Relaxed structures from a DFT study of N on O's site at the threading screw (c-type) dislocation in ZnO (P63mc)

They can include metastable forms and reference structures, such as a clean host or a free molecule. Learned potentials proposed many of the starting structures, and made any amorphous part.

The defect in the dipole's cell (NO335Zn336), relaxed in r2SCAN:
672
Lattice="17.7143 -19.567 2.6031 20.9673 19.567 -2.603 0 0 10.4225" pbc="T T T"
O 27.64 12.131 -1.48
O 18.001 12.156 -1.353
O 24.431 12.139 -1.28
O 16.341 14.986 -1.29
O 21.21 12.142 -1.234
Zn 14.75 10.257 -1.054
O 19.566 14.978 -1.083
O 22.809 14.959 -1.06
Zn 16.394 7.49 -0.854
Zn 27.693 10.249 -0.909
Zn 26.079 7.448 -0.79
Zn 17.988 10.268 -0.774
Zn 16.337 13.05 -0.809
O 21.17 17.765 -0.765
Zn 19.606 7.454 -0.671
Zn 22.848 7.45 -0.651
Zn 21.22 10.253 -0.661
Zn 24.458 10.252 -0.709
Zn 26.08 13.046 -0.689
Zn 17.993 4.658 -0.592
Zn 24.478 4.651 -0.571
Zn 22.832 13.048 -0.566
Zn 19.588 13.059 -0.598
Zn 21.229 4.665 -0.501
Zn 17.924 15.837 -0.428
Zn 21.194 15.833 -0.343
O 35.608 1.853 -0.168
O 5.119 4.646 -0.091
Zn 27.401 -0.833 0.127
Zn 1.861 0.894 0.148
Zn 5.103 0.886 0.124
O 8.3 4.766 0.095
Zn 14.597 -0.888 0.176
Zn 8.307 0.842 0.204
Zn 37.293 0.888 0.232
O 9.767 2.117 0.181
O 32.296 1.817 0.302
O 34.053 4.651 0.292
Zn 34.025 0.851 0.435
O 9.993 7.452 0.419
Zn 16.349 -3.662 0.509
Zn 30.039 -1.321 0.511
Zn 6.723 3.66 0.517
O 11.45 -4.638 0.622
O 11.648 4.64 0.605
O 11.6 10.256 0.564
O 30.906 -4.613 0.718
O 30.828 4.652 0.714
Zn 11.542 1.537 0.756
O 13.217 7.464 0.787
Zn 27.584 -6.63 0.934
Zn 13.129 -3.583 0.858
Zn 9.829 3.914 0.932
Zn 8.281 6.572 0.861
O 29.242 7.45 0.915
O 14.81 10.284 0.928
Zn 29.062 -3.929 0.971
Zn 32.51 3.666 1.034
O 8.27 -4.608 1.1
O 29.34 1.759 1.121
O 13.45 1.989 1.08
O 27.634 4.622 1.14
O 14.841 4.694 1.133
O 16.429 7.476 1.125
O 27.627 10.247 1.07
Zn 11.564 -6.49 1.249
O 9.949 -1.71 1.21
Zn 11.541 6.519 1.218
O 26.028 7.44 1.188
O 18.012 10.303 1.205
O 16.381 13.15 1.167
Zn 30.838 -6.516 1.324
O 19.614 7.448 1.309
O 22.829 7.442 1.329
O 21.215 10.275 1.317
O 24.423 10.274 1.269
O 26.026 13.091 1.293
Zn 9.948 -9.314 1.391
O 5.08 -4.61 1.426
O 18.004 4.612 1.389
O 24.456 4.603 1.412
Zn 30.916 6.509 1.364
Zn 13.141 9.333 1.388
O 19.599 13.113 1.379
O 22.81 13.091 1.412
Zn 9.966 -3.687 1.516
O 32.429 -1.764 1.537
O 21.227 4.617 1.48
Zn 29.299 9.318 1.542
O 17.952 15.933 1.545
Zn 8.344 -6.507 1.623
O 6.693 -1.811 1.598
O 26.138 1.772 1.569
Zn 29.322 3.704 1.566
Zn 14.733 12.135 1.577
O 21.183 15.896 1.635
Zn 31.045 0.93 1.704
O 16.37 1.767 1.65
O 19.615 1.801 1.723
O 22.876 1.797 1.715
Zn 13.155 3.823 1.653
Zn 27.691 6.513 1.701
Zn 14.759 6.583 1.654
Zn 16.366 9.35 1.716
Zn 32.34 -3.781 1.816
O 3.465 -1.809 1.778
O 35.6 -1.77 1.842
Zn 26.057 9.309 1.803
Zn 27.657 12.084 1.758
Zn 17.977 6.518 1.899
Zn 24.458 6.509 1.935
Zn 19.587 9.329 1.901
Zn 22.829 9.32 1.931
Zn 17.95 12.157 1.87
Zn 16.262 14.979 1.908
Zn 6.746 -3.742 2.019
O 21.238 -0.985 2.041
N 31.16 -1.048 1.999
Zn 16.346 3.719 1.985
Zn 26.107 3.709 2.008
Zn 21.216 6.522 1.998
Zn 21.195 12.126 1.995
Zn 24.44 12.123 1.951
O 17.944 -0.996 2.066
O 24.549 -0.993 2.06
O 27.914 -1.022 2.107
O 1.857 0.973 2.13
O 5.122 0.979 2.112
Zn 19.546 14.93 2.146
Zn 3.486 -3.737 2.204
O 14.571 -1.053 2.212
Zn 27.804 0.933 2.188
O 8.352 1.011 2.206
O 37.273 0.979 2.214
Zn 19.597 3.729 2.159
Zn 22.849 3.724 2.16
Zn 22.807 14.912 2.168
O 19.594 -3.753 2.339
O 22.86 -3.749 2.337
Zn 8.25 -0.927 2.288
Zn 11.054 -0.638 2.267
Zn 14.65 0.953 2.276
Zn 17.983 0.944 2.435
Zn 24.522 0.954 2.411
O 33.987 1.021 2.438
O 19.579 -14.921 2.473
O 21.216 -6.525 2.533
O 16.333 -3.755 2.488
O 26.131 -3.737 2.451
Zn 1.852 -0.958 2.54
Zn 5.104 -0.963 2.467
Zn 21.244 0.948 2.451
O 6.749 3.752 2.507
Zn 21.157 17.692 2.454
O 16.316 -14.925 2.59
O 21.209 -12.122 2.612
O 19.591 -9.325 2.638
O 17.973 -6.528 2.6
O 24.473 -6.523 2.624
Zn 37.267 -0.96 2.587
Zn 33.995 -0.942 2.625
O 17.963 -12.133 2.654
O 24.425 -12.083 2.726
O 22.826 -9.305 2.663
O 11.549 1.123 2.705
O 14.723 -12.115 2.849
O 16.355 -9.337 2.764
O 14.729 -6.569 2.816
O 13.081 -3.796 2.846
Zn 16.308 -1.807 2.837
Zn 19.597 -1.828 2.767
Zn 22.884 -1.822 2.761
Zn 26.214 -1.799 2.832
Zn 3.493 1.821 2.841
O 8.35 6.565 2.837
O 26.079 -9.33 2.853
O 27.698 -6.538 2.907
O 29.336 -3.772 2.917
Zn 6.715 1.82 2.931
O 9.951 3.847 2.884
Zn 21.204 -15.893 3.023
O 13.106 -9.316 3.031
Zn 21.225 -4.616 3.027
Zn 35.693 1.819 3.047
O 32.467 3.79 3.016
O 9.996 9.317 3.013
Zn 17.973 -15.887 3.066
Zn 17.989 -4.618 3.102
Zn 24.471 -4.603 3.086
Zn 29.639 -1.827 3.126
Zn 5.101 4.631 3.129
Zn 19.598 -13.084 3.205
Zn 22.811 -13.086 3.242
O 11.482 -12.114 3.155
Zn 19.607 -7.438 3.215
Zn 22.823 -7.418 3.231
O 11.49 -6.504 3.23
Zn 9.82 1.916 3.232
O 11.604 6.493 3.201
Zn 14.751 -15.906 3.269
Zn 16.373 -13.084 3.323
Zn 17.998 -10.271 3.31
Zn 21.209 -10.259 3.264
Zn 16.4 -7.454 3.348
O 30.93 -6.49 3.309
Zn 14.782 -4.667 3.311
O 30.854 6.51 3.345
Zn 24.404 -10.231 3.381
O 9.884 -9.309 3.37
Zn 26.021 -7.447 3.421
Zn 27.622 -4.629 3.392
Zn 13.196 -1.932 3.405
Zn 8.255 4.679 3.4
O 13.211 9.29 3.368
Zn 14.775 -10.251 3.504
O 9.759 -3.837 3.486
O 29.182 3.784 3.545
Zn 34.156 4.676 3.482
O 29.245 9.314 3.523
Zn 13.157 -13.06 3.583
Zn 27.643 -10.246 3.639
O 8.244 -6.547 3.603
Zn 32.576 1.917 3.574
O 13.15 3.587 3.622
O 14.795 6.458 3.628
Zn 9.928 7.446 3.637
O 14.826 12.105 3.553
Zn 13.169 -7.442 3.651
Zn 29.246 -7.439 3.748
O 30.795 1.145 3.696
O 27.621 6.524 3.681
O 16.414 9.287 3.692
O 27.625 12.111 3.738
Zn 11.555 -10.254 3.81
Zn 11.543 -4.615 3.819
O 32.448 -3.518 3.779
O 26.022 9.315 3.782
Zn 11.543 10.258 3.797
O 18.015 12.124 3.847
Zn 30.817 -4.658 3.949
Zn 11.48 4.636 3.859
Zn 30.919 4.632 3.936
O 18.007 6.464 3.878
O 24.429 6.471 3.915
O 19.616 9.297 3.879
O 22.826 9.304 3.911
O 24.43 12.143 3.931
O 16.413 14.957 3.885
Zn 9.948 -7.45 4.018
O 6.663 -3.651 4.01
O 11.341 -1.385 3.972
O 16.383 3.644 3.963
O 26.043 3.634 3.992
O 21.22 6.481 3.976
Zn 13.126 7.436 4.034
O 21.217 12.13 3.975
O 19.604 3.672 4.136
O 22.825 3.667 4.137
Zn 29.302 7.447 4.133
O 19.598 14.953 4.127
O 22.824 14.957 4.149
O 3.442 -3.676 4.184
O 27.622 0.768 4.187
Zn 29.147 1.975 4.243
Zn 14.751 10.234 4.162
O 8.161 -0.798 4.269
O 14.634 0.837 4.276
Zn 12.802 1.724 4.333
Zn 14.7 4.608 4.325
Zn 27.682 10.23 4.31
Zn 8.265 -4.761 4.382
Zn 9.548 -2.141 4.357
O 5.034 -0.885 4.448
O 17.959 0.887 4.412
O 21.218 0.89 4.428
O 24.456 0.873 4.387
Zn 27.656 4.701 4.391
Zn 16.356 7.429 4.353
Zn 26.054 7.46 4.424
Zn 17.977 10.24 4.429
Zn 16.357 13.042 4.374
O 21.201 17.759 4.438
O 1.81 -0.897 4.52
Zn 19.59 7.438 4.536
Zn 21.213 10.241 4.548
Zn 24.447 10.257 4.502
Zn 26.076 13.054 4.523
Zn 5.087 -4.654 4.65
O 33.86 -0.872 4.583
O 37.221 -0.896 4.566
Zn 17.953 4.634 4.621
Zn 24.463 4.636 4.635
Zn 22.836 7.442 4.559
Zn 19.59 13.037 4.61
Zn 22.831 13.046 4.645
O 19.624 -1.874 4.749
O 22.909 -1.876 4.742
Zn 21.214 4.649 4.707
O 16.367 -1.876 4.825
O 26.265 -1.874 4.82
Zn 32.083 -1.836 4.823
Zn 26.109 1.837 4.836
O 3.499 1.865 4.823
Zn 16.265 1.851 4.782
Zn 17.96 15.813 4.777
Zn 6.659 -1.875 4.919
O 6.799 1.855 4.916
Zn 19.583 1.867 4.94
Zn 22.849 1.862 4.941
Zn 21.21 15.83 4.864
O 17.962 -15.82 5.046
O 21.212 -15.823 5.003
O 21.249 -4.644 5.009
Zn 3.443 -1.882 5.013
Zn 35.556 -1.863 5.016
O 35.641 1.857 5.037
O 17.983 -4.645 5.083
O 24.538 -4.637 5.075
O 29.827 -1.841 5.103
O 5.143 4.634 5.112
O 14.722 -15.821 5.248
O 19.599 -13.039 5.185
O 22.836 -13.031 5.222
O 21.225 -10.234 5.244
O 19.609 -7.439 5.195
O 22.863 -7.425 5.212
Zn 24.564 -0.915 5.232
Zn 27.979 -0.925 5.234
O 10.125 1.876 5.162
O 16.352 -13.036 5.303
O 17.99 -10.254 5.289
O 16.387 -7.479 5.327
O 14.796 -4.765 5.292
Zn 18.004 -0.894 5.282
Zn 21.264 -0.907 5.255
Zn 5.136 0.886 5.339
O 24.46 -10.221 5.357
O 26.114 -7.44 5.396
O 27.818 -4.632 5.362
O 13.329 -2.117 5.379
Zn 14.795 -0.849 5.394
Zn 1.874 0.894 5.359
Zn 8.477 0.881 5.41
Zn 37.31 0.883 5.443
O 8.402 4.644 5.369
Zn 17.962 -17.741 5.49
O 14.736 -10.229 5.483
O 34.12 4.747 5.465
O 13.121 -13.005 5.56
O 13.103 -7.448 5.635
Zn 19.624 -3.675 5.569
Zn 22.875 -3.68 5.561
O 32.587 2.073 5.553
O 10.005 7.435 5.616
Zn 19.599 -14.939 5.704
O 29.358 -7.454 5.726
Zn 16.38 -3.662 5.699
Zn 26.127 -3.656 5.704
Zn 34.092 0.827 5.663
Zn 6.739 3.656 5.746
Zn 16.383 -14.934 5.825
Zn 21.209 -12.113 5.843
O 11.497 -10.25 5.791
Zn 18.006 -6.475 5.825
Zn 21.227 -6.471 5.764
O 11.446 -4.635 5.817
O 11.634 4.636 5.831
O 11.601 10.235 5.776
Zn 18.001 -12.129 5.887
Zn 19.609 -9.293 5.869
Zn 22.819 -9.276 5.898
Zn 24.459 -6.463 5.853
O 31.063 -4.666 5.922
O 30.819 4.642 5.938
Zn 24.403 -12.093 5.969
Zn 16.408 -9.325 5.998
O 9.876 -7.453 6.002
Zn 29.383 -3.611 6.025
Zn 11.553 -1.535 5.963
O 13.204 7.438 6.011
Zn 14.792 -12.103 6.073
Zn 26.046 -9.296 6.079
Zn 14.817 -6.569 6.066
Zn 27.684 -6.475 6.105
Zn 13.269 -3.913 6.132
Zn 30.887 1.55 6.138
Zn 9.957 3.582 6.077
Zn 8.331 6.488 6.055
O 29.235 7.475 6.117
O 14.81 10.254 6.141
Zn 13.167 -9.315 6.26
O 9.642 -1.987 6.299
O 29.038 1.946 6.258
Zn 32.611 3.892 6.323
O 14.816 4.611 6.298
O 16.412 7.441 6.33
O 27.643 10.291 6.29
Zn 11.563 -12.12 6.392
Zn 11.554 -6.514 6.431
O 8.251 -4.688 6.358
O 13.141 1.712 6.404
O 27.594 4.693 6.371
O 26.017 7.479 6.403
O 18.023 10.254 6.409
O 16.436 13.046 6.356
Zn 11.526 6.489 6.455
O 19.616 7.438 6.516
O 22.828 7.448 6.539
O 21.223 10.27 6.528
O 24.427 10.29 6.481
O 26.046 13.11 6.503
Zn 9.951 -9.325 6.599
Zn 30.862 -6.507 6.584
O 5.083 -4.602 6.631
O 17.998 4.617 6.605
O 24.439 4.619 6.616
Zn 30.905 6.532 6.553
Zn 13.141 9.31 6.598
O 19.62 13.09 6.591
O 22.827 13.095 6.624
Zn 13.123 3.688 6.716
O 21.222 4.622 6.688
O 32.501 -1.751 6.783
O 16.39 1.81 6.779
O 26.082 1.776 6.822
Zn 14.745 6.506 6.827
Zn 29.307 9.341 6.754
Zn 14.749 12.111 6.769
O 18.008 15.905 6.764
O 21.219 15.895 6.844
Zn 8.333 -6.579 6.871
Zn 9.942 -3.82 6.87
O 6.724 -1.767 6.893
O 19.608 1.811 6.923
O 22.847 1.809 6.924
Zn 29.258 3.811 6.869
Zn 27.678 6.576 6.93
Zn 16.365 9.316 6.918
Zn 32.451 -3.742 7.005
O 3.479 -1.803 6.996
O 35.692 -1.807 7.003
Zn 26.07 9.349 7.018
Zn 17.975 6.522 7.108
Zn 24.458 6.52 7.144
Zn 19.604 9.312 7.114
Zn 22.841 9.324 7.142
Zn 17.996 12.091 7.088
Zn 6.748 -3.721 7.22
O 27.833 -1.078 7.248
O 21.236 -0.981 7.239
O 24.498 -0.994 7.218
Zn 16.341 3.739 7.206
Zn 26.083 3.718 7.206
Zn 21.22 6.523 7.208
Zn 21.222 12.117 7.207
Zn 24.464 12.138 7.162
Zn 16.406 14.822 7.151
O 17.971 -0.985 7.271
O 1.87 0.976 7.342
O 5.149 0.991 7.324
Zn 3.495 -3.733 7.421
O 14.745 -1.013 7.395
Zn 27.749 0.914 7.411
O 8.516 1.047 7.446
O 37.284 0.976 7.43
Zn 19.595 3.734 7.362
Zn 22.842 3.731 7.369
Zn 19.604 14.903 7.356
Zn 22.845 14.915 7.38
O 17.941 -17.7 7.473
O 22.867 -3.761 7.542
Zn 8.451 -0.96 7.509
Zn 12.029 0.65 7.467
Zn 14.836 0.926 7.477
O 19.609 -3.752 7.551
Zn 24.469 0.94 7.615
Zn 17.983 0.956 7.629
O 19.592 -14.923 7.685
O 21.223 -6.535 7.742
O 16.351 -3.754 7.69
O 26.127 -3.779 7.685
Zn 5.119 -0.949 7.692
Zn 31.345 -0.58 7.654
Zn 21.225 0.948 7.656
O 34.022 0.971 7.67
O 6.76 3.748 7.726
Zn 21.221 17.686 7.675
O 16.336 -14.917 7.806
O 21.222 -12.132 7.823
O 19.599 -9.329 7.849
O 17.983 -6.531 7.806
O 24.469 -6.544 7.831
Zn 1.869 -0.954 7.754
Zn 34.157 -0.978 7.801
Zn 37.315 -0.962 7.795
O 17.976 -12.131 7.866
O 24.461 -12.137 7.944
O 22.837 -9.329 7.875
O 11.549 -1.115 7.906
O 16.37 -9.326 7.976
O 14.75 -6.559 8.044
O 29.356 -3.921 7.997
Zn 19.61 -1.826 7.981
Zn 22.861 -1.834 7.963
Zn 26.09 -1.829 7.994
Zn 3.513 1.826 8.047
O 8.36 6.563 8.031
O 14.753 -12.079 8.052
O 26.077 -9.362 8.054
O 27.694 -6.611 8.074
O 13.144 -3.844 8.085
Zn 16.386 -1.822 8.11
O 30.843 1.156 8.13
Zn 6.788 1.802 8.082
O 10.009 3.794 8.065
Zn 21.219 -15.894 8.232
O 13.11 -9.305 8.241
Zn 21.234 -4.626 8.239
O 9.984 9.302 8.225
Zn 17.984 -15.888 8.279
Zn 18.007 -4.623 8.304
Zn 24.458 -4.631 8.314
Zn 35.708 1.822 8.266
O 32.49 3.788 8.286
Zn 19.607 -13.087 8.418
O 11.488 -12.099 8.375
Zn 19.614 -7.443 8.426
Zn 22.825 -7.441 8.444
O 11.491 -6.486 8.416
Zn 29.062 -2.056 8.396
Zn 13.276 -1.913 8.423
Zn 5.111 4.615 8.351
O 11.603 6.502 8.437
Zn 14.759 -15.896 8.46
Zn 16.382 -13.077 8.534
Zn 22.822 -13.1 8.455
Zn 18.006 -10.271 8.526
Zn 21.214 -10.268 8.476
Zn 8.311 4.665 8.537
O 30.847 6.504 8.534
Zn 24.417 -10.274 8.583
O 9.887 -9.281 8.581
Zn 16.419 -7.452 8.575
Zn 26.019 -7.479 8.616
O 30.926 -6.513 8.564
Zn 14.845 -4.671 8.597
Zn 27.641 -4.714 8.56
Zn 9.891 1.931 8.627
O 13.215 9.306 8.579
Zn 14.786 -10.225 8.72
Zn 32.569 1.892 8.729
O 13.327 3.837 8.687
Zn 34.19 4.677 8.743
O 29.248 9.31 8.734
Zn 13.194 -12.992 8.805
Zn 27.642 -10.268 8.844
O 8.298 -6.45 8.847
O 9.945 -3.579 8.84
O 29.251 3.637 8.84
O 14.846 6.549 8.808
O 14.817 12.133 8.752
Zn 13.17 -7.43 8.852
O 27.648 6.487 8.907
Zn 9.922 7.433 8.858
O 16.425 9.335 8.898
Zn 11.555 -10.234 9.025
Zn 29.238 -7.458 8.965
O 32.606 -3.783 8.972
Zn 11.547 4.615 9.029
O 26.036 9.31 8.996
Zn 11.534 10.231 9.006
Zn 11.617 -4.629 9.07
Zn 30.827 -4.635 9.143
O 18.022 6.485 9.091
O 24.439 6.481 9.124
O 19.618 9.314 9.095
O 22.829 9.311 9.122
O 6.706 -3.643 9.199
O 30.851 -1.501 9.212
O 11.744 1.382 9.181
O 16.418 3.65 9.196
O 26.05 3.657 9.188
Zn 30.928 4.648 9.163
O 21.229 6.493 9.187
Zn 13.143 7.447 9.227
Zn 9.968 -7.427 9.251
O 19.628 3.68 9.342
O 22.838 3.686 9.349
O 3.479 -3.673 9.4
O 27.701 0.795 9.419
Zn 29.313 7.447 9.359
Zn 8.397 -4.601 9.549
O 8.465 -0.842 9.51
O 14.914 0.794 9.459
Zn 29.443 1.786 9.537
Zn 6.736 -7.422 9.568
Zn 10.313 -1.722 9.561
O 18.036 0.878 9.61
O 21.239 0.894 9.638
O 24.46 0.893 9.598
Zn 13.536 2.141 9.558
Zn 27.709 4.643 9.589
Zn 14.823 4.76 9.58
O 1.864 -0.9 9.735
O 5.13 -0.893 9.67
O 34.078 -0.893 9.79
O 37.297 -0.895 9.778
Zn 5.14 -4.633 9.864
Zn 32.574 -2.087 9.911
O 22.781 -1.888 9.945
Zn 6.835 -1.853 10.023
O 19.555 -1.878 9.964
O 25.902 -1.902 9.97
O 3.479 1.869 10.029
Zn 26.126 1.873 10
O 16.27 -1.863 10.095
O 6.73 1.871 10.072
Zn 16.421 1.872 10.098
O 21.215 -15.82 10.212
O 21.2 -4.655 10.219
Zn 3.515 -1.875 10.217
Zn 19.625 1.884 10.162
Zn 22.855 1.888 10.153
O 17.964 -15.82 10.259
O 24.448 -4.673 10.292
O 17.937 -4.645 10.288
O 28.611 -2.342 10.278
Zn 35.703 -1.907 10.284
O 14.717 -15.825 10.447
O 19.588 -13.037 10.397
O 22.825 -13.049 10.433
O 19.578 -7.441 10.407
O 22.824 -7.445 10.422
O 12.941 -1.881 10.355
O 16.344 -13.035 10.515
O 17.967 -10.243 10.504
O 21.204 -10.243 10.455
O 27.596 -4.862 10.534
Zn 17.936 -0.891 10.503
Zn 21.174 -0.895 10.479
Zn 24.345 -0.866 10.501
O 24.428 -10.258 10.559
O 26.031 -7.528 10.594
O 16.339 -7.44 10.552
O 14.68 -4.648 10.568
Zn 17.974 -17.739 10.702
O 14.725 -10.226 10.699
O 13.12 -13.016 10.783
O 13.083 -7.442 10.833
Zn 19.584 -3.68 10.781
Zn 22.819 -3.685 10.777
Zn 19.602 -14.938 10.915
O 29.32 -7.477 10.949
Zn 26.048 -3.675 10.875
Zn 16.381 -14.935 11.029
O 11.492 -10.247 11.003
Zn 17.983 -6.47 11.044
Zn 21.201 -6.479 10.976
Zn 17.992 -12.121 11.098
Zn 21.205 -12.121 11.055
Zn 19.595 -9.295 11.082
Zn 22.804 -9.294 11.106
Zn 24.424 -6.49 11.062
Zn 24.401 -12.127 11.17
Zn 16.387 -9.296 11.211
O 9.884 -7.44 11.228
Zn 14.79 -12.097 11.294
Zn 26.01 -9.363 11.296
Zn 14.757 -6.488 11.263
Zn 13.16 -9.3 11.473
Zn 11.554 -12.119 11.597
O 17.929 -17.699 12.685
